Relaxed structures: Fd-3m LiGa(111) on Pm-3m Ni3Si(111)

4 cells of LiGa(111) on 3 of Ni3Si(111), with [1-10] along [1-21]; the film is strained by −2.4% and −2.4% in the plane and +0.6% along its normal. The learned potential PET-MAD placed the film on the substrate, for up to three pairs of terminations. DFT then relaxed up to 6 Å on each side of the interface, with the rest of the substrate held and the rest of the film rigid, and the same atoms of each slab alone.

The interface (32 Ga, 32 Li, 54 Ni and 18 Si atoms), relaxed in r2SCAN+rVV10:
136
Lattice="0 8.4701 0 -7.3353 -4.235 0 0 0 38.4" pbc="T T F"
Ni -7.333 -2.803 6.668
Si -4.891 -2.818 6.678
Ni -6.12 -0.71 6.667
Ni -3.648 -0.71 6.674
Ni -1.23 -0.71 6.667
Ni -4.888 1.432 6.668
Si -2.446 1.417 6.678
Ni -6.093 3.525 6.674
Ni -3.675 3.525 6.667
Ni -1.203 3.525 6.674
Ni -2.443 5.667 6.668
Si -0.001 5.652 6.678
Si -7.331 -1.409 8.614
Si -2.441 -1.409 8.614
Ni -6.117 0.707 8.647
Ni -1.227 0.707 8.647
Si -4.886 2.826 8.614
Ni -3.672 4.942 8.647
Ni -6.12 -3.525 8.652
Ni -4.891 -1.407 8.651
Ni -3.675 0.71 8.652
Ni -2.446 2.828 8.651
Ni -1.23 4.945 8.652
Ni -0.001 7.063 8.651
Si -7.334 -4.233 10.633
Ni -6.115 -2.114 10.625
Ni -3.667 -2.118 10.623
Si -4.889 0.002 10.633
Ni -2.447 -0.001 10.623
Ni -6.112 2.117 10.623
Ni -3.67 2.121 10.625
Ni -1.222 2.117 10.623
Ni -4.893 4.234 10.623
Si -2.444 4.237 10.633
Ni -0.002 4.234 10.623
Ni -1.225 6.356 10.625
Ni -7.314 -2.817 12.624
Si -4.892 -2.819 12.576
Ni -6.132 -0.683 12.624
Ni -3.667 -0.703 12.621
Ni -1.226 -0.705 12.621
Ni -4.893 1.42 12.642
Si -2.446 1.414 12.578
Ni -6.111 3.529 12.639
Ni -3.675 3.529 12.636
Ni -1.235 3.507 12.626
Si -0.003 5.647 12.576
Ni -2.446 5.653 12.623
Ni -6.101 -3.522 14.635
Ni -4.912 -1.425 14.572
Ni -6.125 0.722 14.639
Ni -3.642 0.699 14.606
Ni -1.231 0.731 14.573
Si -4.891 2.825 14.647
Ni -2.461 2.81 14.635
Ni -1.202 4.933 14.576
Ni -3.684 4.97 14.598
Ni -0.021 7.037 14.603
Si -7.333 -1.41 14.667
Si -2.447 7.055 14.68
Si -4.844 -0.02 16.438
Si -2.462 4.29 16.431
Si -0.028 8.438 16.43
Ni -6.088 -2.08 16.685
Ni -3.702 -2.077 16.662
Ni -2.386 0.011 16.665
Ni -3.705 2.072 16.668
Ni -1.203 2.091 16.66
Ni -6.12 2.166 16.659
Ni -4.839 4.217 16.651
Ni -0.045 4.235 16.682
Ni -1.233 6.302 16.675
Li -2.52 2.94 18.547
Li -2.456 -1.417 18.601
Li -5.979 0.722 18.552
Li -6.161 4.812 18.553
Ga -0.005 2.811 18.773
Ga -1.394 0.7 18.943
Ga -4.881 2.831 18.851
Ga -4.806 -1.548 19.005
Ga -1.146 5.091 18.989
Ga -3.746 0.693 20.007
Ga -7.302 2.853 20.008
Ga -3.667 4.846 20.013
Li -6.327 -3.204 20.908
Li -6.304 0.343 20.908
Li -2.05 2.823 20.905
Li -2.465 7.029 21.002
Li -4.889 2.816 21.524
Li -4.825 -1.443 21.901
Li -1.287 0.632 21.882
Li -1.243 5.01 21.892
Ga -3.695 0.739 22.755
Ga -7.287 2.84 22.756
Ga -0.001 2.82 22.796
Ga -3.671 4.902 22.758
Ga -6.122 0.686 23.642
Ga -2.454 2.803 23.642
Ga -6.122 4.921 23.642
Ga -2.454 7.038 23.642
Li -4.899 -1.432 24.538
Li -1.231 0.686 24.538
Li -4.899 2.803 24.538
Li -1.231 4.921 24.538
Li -3.675 0.686 25.429
Li -0.008 2.803 25.429
Li -3.675 4.921 25.429
Li -0.008 7.038 25.429
Ga -6.121 0.685 26.325
Ga -2.454 2.803 26.325
Ga -6.121 4.92 26.325
Ga -2.454 7.038 26.325
Ga -4.9 -1.433 27.194
Ga -1.233 0.684 27.194
Ga -4.9 2.802 27.194
Ga -1.233 4.92 27.194
Li -3.68 0.685 28.106
Li -0.013 2.803 28.106
Li -3.68 4.92 28.106
Li -0.013 7.037 28.106
Li -6.121 0.685 29.056
Li -2.454 2.802 29.056
Li -6.121 4.92 29.056
Li -2.454 7.037 29.056
Ga -4.899 -1.434 30.021
Ga -1.231 0.684 30.021
Ga -4.899 2.802 30.021
Ga -1.231 4.919 30.021
Ga -3.677 0.685 30.742
Ga -0.009 2.802 30.742
Ga -3.677 4.92 30.742
Ga -0.009 7.037 30.742
Li -6.125 0.688 31.822
Li -2.457 2.805 31.822
Li -6.125 4.923 31.822
Li -2.457 7.04 31.822

The strained slab of Fd-3m LiGa(111) alone (32 Ga and 32 Li atoms), relaxed in r2SCAN+rVV10:
64
Lattice="0 8.4701 0 -7.3353 -4.235 0 0 0 26.88" pbc="T T F"
Li -6.123 -3.531 6.467
Li -2.456 -1.414 6.467
Li -6.123 0.704 6.467
Li -2.456 2.821 6.467
Ga -4.898 -1.409 7.621
Ga -1.231 0.709 7.621
Ga -4.898 2.826 7.621
Ga -1.231 4.944 7.621
Ga -3.699 0.668 8.317
Ga -0.032 2.786 8.317
Ga -3.699 4.903 8.317
Ga -0.032 7.021 8.317
Li -6.134 0.687 9.31
Li -2.466 2.805 9.31
Li -6.134 4.922 9.31
Li -2.466 7.04 9.31
Li -4.897 -1.406 10.308
Li -1.23 0.711 10.308
Li -4.897 2.829 10.308
Li -1.23 4.946 10.308
Ga -7.333 -1.39 11.233
Ga -3.665 0.728 11.233
Ga -7.333 2.845 11.233
Ga -3.665 4.963 11.233
Ga -6.124 -3.532 12.099
Ga -2.457 -1.414 12.099
Ga -6.124 0.704 12.099
Ga -2.457 2.821 12.099
Li -4.902 -1.414 12.995
Li -1.234 0.704 12.995
Li -4.902 2.821 12.995
Li -1.234 4.939 12.995
Li -3.678 0.703 13.886
Li -0.011 2.821 13.886
Li -3.678 4.938 13.886
Li -0.011 7.056 13.886
Ga -6.124 -3.532 14.782
Ga -2.456 -1.414 14.782
Ga -6.124 0.703 14.782
Ga -2.456 2.821 14.782
Ga -4.903 -1.415 15.651
Ga -1.236 0.702 15.651
Ga -4.903 2.82 15.651
Ga -1.236 4.937 15.651
Li -3.683 0.703 16.563
Li -0.015 2.82 16.563
Li -3.683 4.938 16.563
Li -0.015 7.055 16.563
Li -6.124 -3.533 17.513
Li -2.457 -1.415 17.513
Li -6.124 0.703 17.513
Li -2.457 2.82 17.513
Ga -4.902 -1.416 18.479
Ga -1.234 0.702 18.479
Ga -4.902 2.819 18.479
Ga -1.234 4.937 18.479
Ga -3.68 0.702 19.199
Ga -0.012 2.82 19.199
Ga -3.68 4.937 19.199
Ga -0.012 7.055 19.199
Li -6.127 -3.53 20.279
Li -2.46 -1.412 20.279
Li -6.127 0.706 20.279
Li -2.46 2.823 20.279
